Relaxed structures: amorphous Ta51Zn29Nb20 oxide

A learned potential made each cell by melting and quenching, and DFT then relaxed it at 0 K.

A cell of the glass, with its volume free (Nb7O70Ta17Zn10), relaxed in r2SCAN+rVV10:
104
Lattice="11.1996 0 0 0 11.1996 0 0 0 11.1996" pbc="T T T"
O 1.882 2.409 0.037
Nb 0.32 5.24 0.044
O 7.481 7.744 0.045
O 4.911 9.032 0.014
O 10.148 9.158 0
O 9.327 1.356 0.102
O 10.237 6.479 0.617
Ta 0.684 9.711 0.747
O 6.758 2.088 0.781
Zn 3.416 8.2 0.916
O 7.738 10.812 0.907
O 5.042 6.785 1.134
Zn 6.553 9.274 1.223
O 11.111 0.224 1.622
O 2.521 10.156 1.594
O 1.344 4.8 1.656
O 3.843 1.684 1.752
Ta 5.408 3.035 1.787
Ta 9.271 0.348 1.935
Zn 2.087 2.877 1.932
O 6.366 4.622 2.04
O 2.463 7.229 2.213
O 3.754 4.096 2.386
O 0.386 8.793 2.4
O 5.273 10.277 2.412
Nb 3.757 11.162 2.548
Ta 5.961 6.406 2.729
O 6.937 8.125 2.866
Ta 2.699 5.628 2.962
O 9.313 9.991 2.982
O 8.719 1.523 3.284
O 5.894 1.994 3.369
O 1.456 2.081 3.544
O 4.406 6.349 3.728
O 9.56 7.68 3.938
Ta 10.997 8.896 4.168
O 7.074 5.803 4.26
Ta 8.086 8.975 4.289
O 3.258 0.068 4.367
O 0.52 10.74 4.372
O 7.237 10.714 4.407
O 1.665 5.462 4.546
Ta 7.225 1.47 4.612
Nb 1.405 1.032 5.008
O 4.943 4.082 5.228
O 1.15 7.996 5.172
O 7.591 3.274 5.266
O 9.63 9.551 5.578
O 7.278 8.063 5.685
Ta 6.69 4.876 5.807
O 11.107 1.741 6.028
O 5.855 1.236 6.099
O 2.97 2.052 6.07
O 4.358 9.12 6.082
Zn 4.106 0.13 6.167
Nb 1.235 6.128 6.29
Zn 2.44 8.941 6.326
O 8.334 1.018 6.354
O 5.537 6.408 6.626
Ta 4.002 3.459 6.721
O 10.614 6.858 6.75
O 1.961 10.826 6.682
O 2.87 4.93 6.904
Ta 5.779 8.223 6.876
O 8.133 5.55 6.978
O 0.321 4.674 7.081
O 6.998 9.922 7.231
Zn 9.868 8.73 7.298
Ta 9.792 1.715 7.408
O 5.889 3.868 7.506
O 2.194 7.269 7.493
Nb 6.815 0.429 7.721
Nb 9.804 5.377 7.758
O 9.469 3.431 7.937
O 4.86 0.034 8.007
O 0.317 9.246 8.324
O 11.069 0.991 8.604
Ta 1.342 10.858 8.574
O 8.508 0.872 8.787
O 2.5 1.214 8.821
O 3.782 3.345 8.768
O 8.842 8.218 8.81
O 5.431 8.382 8.753
Zn 3.124 5.398 8.887
O 2.897 9.679 9.049
Zn 1.488 7.841 9.229
O 6.381 2.022 9.348
Nb 5.933 4.036 9.479
O 4.9 5.692 9.527
O 10.082 6.066 9.453
Ta 4.688 10.073 9.611
O 6.623 10.712 9.739
O 1.595 5.824 9.935
O 7.439 4.753 9.979
Ta 3.403 2.04 10.235
Zn 5.764 7.134 10.47
Ta 9.199 7.656 10.537
O 0.973 11.027 10.525
Ta 7.553 0.996 10.626
O 4.228 0.407 10.713
Zn 0.012 1.694 10.709
O 10.814 3.667 10.792
O 4.746 3.352 11.078
O 1.664 8.345 11.058

A cell of the glass, with its volume free (Nb7O69Ta17Zn9), relaxed in r2SCAN+rVV10:
102
Lattice="11.2946 0 0 0 11.2946 0 0 0 11.2946" pbc="T T T"
O 6.775 10.777 0.038
O 5.813 4.63 0.326
O 4.041 11.124 0.33
O 2.487 5.067 0.544
Zn 8.445 0.506 0.772
Nb 5.39 1.091 0.838
O 6.888 8.115 0.935
O 7.139 2.058 0.951
O 1.519 10.532 1.008
Zn 4.125 4.266 1.139
O 4.259 2.383 1.243
O 10.941 4.488 1.206
Ta 0.737 0.897 1.458
Ta 7.314 4.019 1.455
O 2.792 8.405 1.454
O 1.566 2.588 1.651
O 10.181 0.985 1.845
O 7.724 5.788 2.048
Nb 1.19 4.355 2.319
O 5.042 6.516 2.531
O 10.989 9.029 2.544
O 8.318 10.613 2.546
O 5.713 0.409 2.605
O 1.091 6.387 2.628
Ta 6.798 7.31 2.664
Nb 1.382 8.195 2.656
O 8.425 3.371 2.913
O 5.78 3.966 3.007
O 3.083 4.495 3.073
O 1.124 0.6 3.43
Zn 9.358 1.82 3.38
O 8.609 7.816 3.395
O 6.063 8.979 3.42
Nb 9.372 9.47 3.617
O 0.202 3.836 3.754
Ta 4.538 5.322 3.95
Ta 6.635 10.688 3.943
Zn 6.883 2.963 4.177
O 1.898 8.573 4.397
O 7.619 1.197 4.595
O 6.56 6.146 4.567
O 3.506 6.645 4.857
O 8.065 9.819 4.946
O 10.636 10.221 5.072
Ta 0.628 1.034 5.153
O 10.11 1.679 5.234
Zn 10.833 4.875 5.156
O 0.186 6.61 5.348
O 5.53 10.905 5.471
O 1.649 2.448 5.737
O 4.912 4.467 5.736
Ta 1.857 7.174 5.809
O 7.649 3.612 5.936
O 2.255 5.065 6.296
Nb 6.77 5.343 6.252
Ta 8.376 1.6 6.501
O 1.194 11.182 6.528
O 10.96 4.125 6.862
O 0.995 8.619 7.022
Ta 10.836 9.865 6.954
O 8.776 11.138 6.994
O 8.089 6.372 7.076
O 5.437 6.484 7.131
O 3.928 9.46 7.276
Ta 5.194 10.709 7.312
O 6.585 1.461 7.385
Ta 1.339 3.642 7.353
Ta 3.933 5.401 7.479
O 9.62 8.538 7.487
O 2.798 6.994 7.555
O 4.082 0.857 7.86
O 9.429 2.203 7.905
O 3.565 3.423 7.859
Zn 2.184 0.451 8.215
O 6.064 4.258 8.235
O 1.031 1.982 8.347
Nb 5.242 2.521 8.379
Zn 2.522 8.753 8.402
O 10.863 10.98 8.507
O 6.411 10.097 8.631
Ta 8.504 7.434 8.653
O 1.567 4.844 8.864
Zn 8.301 10.8 8.896
Ta 10.607 1.47 9.367
O 3.994 5.651 9.43
O 9.481 6.188 9.499
O 6.781 7.203 9.52
O 2.309 10.376 9.543
O 10.689 3.408 9.844
O 8.451 9.046 9.808
Zn 5.911 5.524 9.943
O 5.366 1.999 10.069
O 9.045 0.764 10.206
O 2.331 7.902 10.204
Ta 2.126 6.013 10.267
O 4.696 8.911 10.563
Ta 6.551 9.05 10.621
Nb 10.234 4.866 10.795
O 0.325 6.249 10.774
O 0.386 1.172 10.896
Ta 2.95 9.657 11.193
O 8.479 4.354 11.265

A cell of the glass, with its volume free (Nb6O65Ta16Zn10), relaxed in r2SCAN+rVV10:
97
Lattice="10.9266 0 0 0 10.9266 0 0 0 10.9266" pbc="T T T"
O 8.652 3.788 0.143
Ta 10.396 7.254 0.109
O 10.873 5.424 0.474
O 8.005 9.696 0.561
O 8.286 6.74 0.762
O 5.876 8.228 1.021
O 3.539 9.267 1.229
Nb 2.614 10.909 1.189
Zn 2.652 7.459 1.259
Ta 7.644 0.451 1.436
Nb 9.888 4.142 1.438
O 4.61 5.405 1.418
Zn 2.881 4.255 1.697
O 10.378 8.037 1.742
O 3.277 1.669 1.771
O 5.936 10.785 1.813
O 0.927 10.9 2.004
O 10.722 2.608 2.137
O 1.834 5.925 2.305
O 9.18 0.169 2.511
O 7.707 2.281 2.525
Zn 7.818 6.466 2.632
Ta 5.076 9.043 2.551
O 9.305 5.112 2.869
O 3.789 7.657 3.073
Ta 10.763 0.961 3.301
Zn 4.974 6.026 3.326
O 6.387 7.596 3.438
O 3.014 3.741 3.529
O 6.513 4.857 3.468
O 3.746 10.628 3.46
Zn 10.365 8.507 3.567
Ta 3.425 1.927 3.686
O 5.305 2.282 3.722
Nb 6.955 3.139 3.989
Nb 1.978 6.201 4.145
O 1.484 1.642 4.211
O 5.952 9.803 4.19
O 8.802 7.444 4.289
O 10.799 10.211 4.4
O 1.049 7.749 4.516
O 9.764 1.556 4.94
Zn 9.548 5.608 4.869
O 3.694 5.895 5.006
O 8.467 3.962 5.104
O 0.795 5.123 5.072
Ta 7.273 8.457 5.109
O 8.243 10.003 5.352
Nb 4.356 10.192 5.37
O 3.758 1.205 5.551
O 2.928 9.277 5.839
O 6.945 2.193 5.869
Zn 1.286 2.216 6.123
O 5.443 8.46 6.07
O 4.786 3.535 6.187
Zn 1.175 8.85 6.244
Ta 9.927 10.756 6.154
Ta 8.827 2.745 6.586
O 0.749 0.446 6.778
O 10.641 3.368 6.786
Ta 3.961 5.072 6.776
O 9.897 5.964 6.753
O 7.617 7.657 6.831
O 10.283 9.038 6.864
O 5.345 10.847 6.919
O 2.237 3.772 6.998
Ta 5.199 1.789 7.067
O 5.584 5.937 7.137
O 2.225 6.33 7.22
O 8.969 0.981 7.349
Ta 0.584 5.146 7.337
Zn 9.392 7.568 7.776
Ta 5.765 7.734 7.856
O 8.312 3.653 8.193
O 3.732 1.994 8.255
O 3.982 7.92 8.323
O 1.659 9.183 8.3
O 6.374 1.935 8.526
Zn 1.513 0.133 8.621
O 3.899 4.769 8.716
O 0.328 6.755 8.723
O 0.925 4.437 9.05
Ta 2.113 7.538 8.962
O 6.682 8.915 9.043
Ta 2.395 3.19 9.106
O 1.141 1.885 9.241
Nb 7.408 2.958 9.743
O 9.133 7.925 9.705
O 6.014 6.592 9.778
O 2.465 0.041 10.367
O 5.979 3.889 10.381
O 3.208 6.679 10.432
Ta 4.675 5.374 10.473
O 7.751 1.373 10.738
O 1.206 8.048 10.738
Ta 7.308 8.122 10.694
O 3.087 3.781 10.812

A cell of the glass, with its volume free (Nb7O69Ta17Zn9), relaxed in r2SCAN+rVV10:
102
Lattice="11.3383 0 0 0 11.3383 0 0 0 11.3383" pbc="T T T"
Ta 10.226 0.83 0.174
Nb 7.655 4.979 0.185
O 9.141 10.693 0.169
O 6.57 6.467 0.517
O 0.482 11.325 0.599
O 4.347 1.546 0.705
O 6.469 9.384 0.651
Zn 1.153 4.029 0.773
O 2.498 5.595 0.834
O 0.987 7.866 1.022
O 6.996 1.355 1.093
O 6.408 3.651 1.221
Zn 0.877 9.703 1.307
O 8.775 4.272 1.529
O 9.476 1.765 1.638
O 4.131 7.867 1.676
Nb 6.093 8.018 1.72
O 2.098 2.454 1.918
Nb 7.884 2.659 2.267
Zn 3.63 5.949 2.349
Nb 3.657 1.398 2.48
O 3.616 10.877 2.539
O 0.691 4.848 2.733
Zn 0.743 6.816 2.729
O 7.593 7.343 2.818
O 5.236 2.183 3.245
O 1.419 9.724 3.247
O 5.387 5.811 3.321
Ta 3.618 9.037 3.264
O 5.502 9.038 3.327
O 3.398 4.236 3.429
Ta 1.502 3.375 3.567
O 7.157 4.05 3.57
O 2.563 7.259 3.602
O 0.021 2.207 3.763
O 10.822 7.882 3.782
O 8.426 1.883 4.046
Ta 5.191 3.942 4.155
Ta 7.264 6.087 4.187
O 2.753 1.714 4.255
O 10.336 11.103 4.297
Ta 11.329 9.57 4.502
O 8.944 5.703 4.915
Ta 10.004 1.663 4.98
O 3.505 8.976 5.132
O 1.651 3.703 5.482
Zn 10.332 6.926 5.525
O 6.245 4.828 5.583
O 6.659 7.3 5.567
O 4.414 3.108 5.702
O 0.976 6.39 5.717
Nb 2.63 7.26 5.713
O 10.209 3.309 5.878
O 4.008 6.112 5.992
O 9.824 8.802 6.088
O 1.021 9.651 6.071
Ta 2.818 2.228 6.227
O 1.218 1.029 6.317
Zn 0.306 4.586 6.578
Zn 8.824 4.558 6.611
O 9.659 0.758 6.753
Ta 5.849 6.268 6.978
O 3.834 0.821 7.103
O 6.627 0.868 7.237
O 10.244 5.908 7.301
O 2.643 7.907 7.501
Ta 1.112 10.937 7.6
O 8.2 2.91 7.669
O 7.468 5.682 7.723
Ta 9.442 9.162 7.896
O 2.455 3.136 7.958
O 5.043 4.666 8.046
Ta 8.44 1.094 8.15
O 5.194 7.565 8.22
O 8.155 10.415 8.335
Nb 5.232 0.584 8.361
Zn 6.797 3.937 8.415
O 11.003 10.008 8.429
O 2.569 10.263 8.457
O 11.291 4.194 8.581
Ta 3.753 8.709 8.8
O 0.834 1.002 8.918
O 9.319 7.689 8.966
O 5.063 10.153 8.96
Ta 10.51 6.056 9.234
O 4.706 2.188 9.323
Ta 3.686 4.156 9.32
O 0.528 7.35 9.411
Ta 0.798 2.767 9.492
O 2.825 5.776 9.469
O 9.552 1.277 9.663
O 6.687 0.91 9.915
O 7.233 3.589 10.237
O 9.027 5.575 10.386
O 3.083 8.241 10.441
O 2.301 3.236 10.485
O 4.756 4.104 10.848
O 0.304 5.409 10.841
Nb 1.743 6.785 10.909
Ta 5.789 2.382 11.112
O 11.222 2.651 11.119
Zn 7.288 10.962 11.333

A cell of the glass, with its volume free (Nb6O70Ta18Zn10), relaxed in r2SCAN+rVV10:
104
Lattice="11.1876 0 0 0 11.1876 0 0 0 11.1876" pbc="T T T"
O 3.848 0.894 0.246
O 4.842 4.697 0.171
O 7.462 5.463 0.235
Zn 4.17 8.631 0.161
Ta 5.737 0.593 0.323
O 10.389 10.681 0.56
Zn 8.656 9.935 0.698
Ta 3.106 5.138 0.868
Nb 8.87 4.475 0.99
Zn 7.073 7.352 0.995
O 6.784 10.322 1.011
O 10.804 4.567 1.053
O 3.3 7.092 1.064
O 2.698 3.267 1.288
Ta 2.364 1.466 1.402
O 6.394 1.882 1.44
O 0.297 1.915 1.538
Zn 1.633 8.192 1.561
O 11.132 7.373 1.773
O 4.453 9.99 1.806
O 1.48 10.965 2.234
O 8.945 0.881 2.277
O 8.225 3.589 2.409
O 9.156 6.134 2.377
O 5.742 7.754 2.371
O 8.119 8.778 2.38
O 1.878 5.388 2.464
Nb 10.724 0.311 2.68
Ta 0.063 5.524 2.653
O 3.456 1.085 2.894
Ta 6.126 9.546 2.897
Zn 3.977 7.107 3
Ta 7.48 1.896 3.136
O 4.393 5.227 3.133
Ta 9.676 7.954 3.117
O 10.518 9.643 3.139
O 2.645 8.514 3.245
Ta 3.046 10.383 3.427
O 6.786 0.194 3.678
O 6.016 2.864 3.951
O 10.536 4.386 4.026
O 0.164 6.957 4.155
O 4.697 10.205 4.349
O 10.697 0.9 4.362
Nb 4.815 4.128 4.557
O 6.658 8.808 4.57
O 8.55 2.269 4.761
O 9.099 7.812 4.915
O 1.975 10.702 4.952
O 3.447 3.093 5.081
O 7.667 4.701 5.357
Zn 5.85 0.141 5.539
O 2.579 6.22 5.506
O 8.481 10.478 5.632
Ta 9.512 4.153 5.682
Nb 0.862 6.851 5.93
Ta 9.294 0.927 6.058
Ta 7.817 8.656 6.069
O 5.1 5.081 6.253
O 10.713 5.597 6.298
O 10.406 2.671 6.49
O 0.904 8.662 6.5
O 5.327 1.667 6.608
O 6.879 7.056 6.572
Ta 1.374 10.525 6.754
O 10.813 11.172 6.885
O 1.782 1.383 6.959
O 3.505 10.608 7.038
Nb 3.506 2.191 7.094
O 6.284 9.832 7.059
Ta 7.078 5.264 7.17
Ta 3.388 5.83 7.336
O 4.001 7.796 7.272
O 8.135 1.413 7.376
O 2.997 3.97 7.523
O 8.807 4.592 7.495
O 8.896 8.374 7.685
Ta 4.637 9.411 7.848
O 1.598 6.252 7.863
Zn 0.265 2.086 7.985
Zn 6.572 2.093 8.277
O 6.319 4.096 8.594
O 1.595 10.441 8.709
O 3.794 1.768 8.818
O 4.423 5.902 8.897
O 7.408 6.39 8.916
Zn 0.633 5.308 9.374
Nb 9.085 7.511 9.366
O 10.534 0.797 9.481
O 0.389 3.303 9.547
O 10.616 8.794 9.649
Zn 3.081 0.228 9.686
O 10.119 6.059 9.743
O 4.429 9.808 9.71
O 6.384 1.029 9.89
Ta 5.898 5.629 10.066
Ta 0.438 10.173 10.311
O 2.074 5.289 10.615
O 5.62 7.357 10.737
O 1.452 0.892 10.83
Ta 10.878 2.086 10.779
O 8.308 8.257 10.897
O 9.156 2.908 11.088
O 1.833 9.3 11.182

A cell of the glass, with its volume free (Nb7O70Ta17Zn10), relaxed in r2SCAN+rVV10:
104
Lattice="11.4215 0 0 0 11.4215 0 0 0 11.4215" pbc="T T T"
Zn 10.41 6.712 0.139
O 9.088 2.512 0.281
O 7.462 5.612 0.561
O 7.069 11.175 0.613
O 2.705 9.646 0.686
O 4.82 4.685 0.771
O 4.077 2.117 1.04
Nb 10.685 3.146 0.951
O 8.658 8.639 0.992
Ta 5.701 1.089 1.201
Ta 2.212 1.893 1.194
O 6.152 8.086 1.184
Zn 1.049 8.884 1.151
O 3.56 7.217 1.366
Nb 4.454 8.883 1.384
Ta 3.238 5.316 1.709
O 4.694 11.042 1.75
O 0.04 1.652 1.76
O 2.303 3.657 2.028
O 10.256 7.04 2.128
O 10.449 4.339 2.309
O 11.134 9.684 2.29
O 1.472 6.026 2.433
O 2.174 0.571 2.502
O 6.551 1.614 2.715
Ta 9.383 9 2.677
Zn 0.311 0.026 2.901
O 4.485 9.167 3.217
O 8.684 10.591 3.167
Nb 11.269 5.917 3.25
O 4.148 5.364 3.407
Zn 3.431 10.895 3.544
Zn 7.898 0.837 3.817
O 1.952 9.474 3.975
O 8.591 7.922 4.141
O 9.01 2.414 4.229
O 8.149 5.26 4.648
O 0.179 7.276 4.572
O 0.047 0.55 4.702
O 3.714 0.993 4.817
O 10.854 4.781 4.755
Zn 4.704 8.317 4.831
O 5.857 6.83 5.205
O 3.094 7.171 5.18
Nb 9.331 3.792 5.284
Ta 4.203 5.432 5.319
O 2.942 3.946 5.364
Ta 1.519 8.336 5.378
Nb 7.798 6.86 5.489
O 7.369 0.254 5.607
O 5.624 4.244 5.841
O 11.065 9.442 5.888
O 4.996 9.893 5.91
Ta 3.207 2.204 6.036
Ta 0.488 11.113 6.227
O 2.128 10.171 6.35
O 10.655 3.032 6.582
O 7.798 8.821 6.555
Ta 6.673 10.331 6.577
O 1.618 1.507 6.806
O 8.114 3.785 6.844
O 9.179 6.598 6.845
Zn 9.758 8.515 6.998
O 4.588 2.441 7.289
O 3.939 5.782 7.274
O 1.503 7.901 7.323
Zn 3.582 9.693 7.511
Nb 6.378 3.803 7.578
O 6.765 6.062 7.554
O 11.008 0.359 7.778
Ta 11.42 2.231 7.987
O 4.756 8.306 8.134
O 6.285 10.921 8.312
Ta 5.182 6.571 8.449
O 6.801 2.177 8.485
Zn 5.02 1.153 8.65
Zn 8.701 5.884 8.607
O 3.542 11.277 8.6
O 1.342 3.383 8.724
O 10.601 8.815 8.668
O 5.279 4.472 9.142
O 0.623 6.112 9.091
Ta 0.766 8.07 9.114
O 10.01 2.559 9.208
O 7.8 4.301 9.461
O 2.1 9.406 9.532
O 8.145 0.475 9.859
Ta 8.229 2.332 9.949
O 7.279 8.895 10.011
Ta 1.103 4.638 10.174
O 8.979 6.873 10.235
O 5.903 6.579 10.28
Ta 6.656 10.645 10.301
Ta 3.271 10.672 10.423
O 5.107 0.545 10.523
O 4.887 9.586 10.851
O 2.267 0.702 11.047
Ta 6.219 4.618 10.976
O 0.444 7.875 11.088
O 6.616 2.712 11.208
O 10.877 4.838 11.156
O 2.5 5.27 11.163
O 0.96 2.935 11.31
Nb 7.507 7.505 11.334
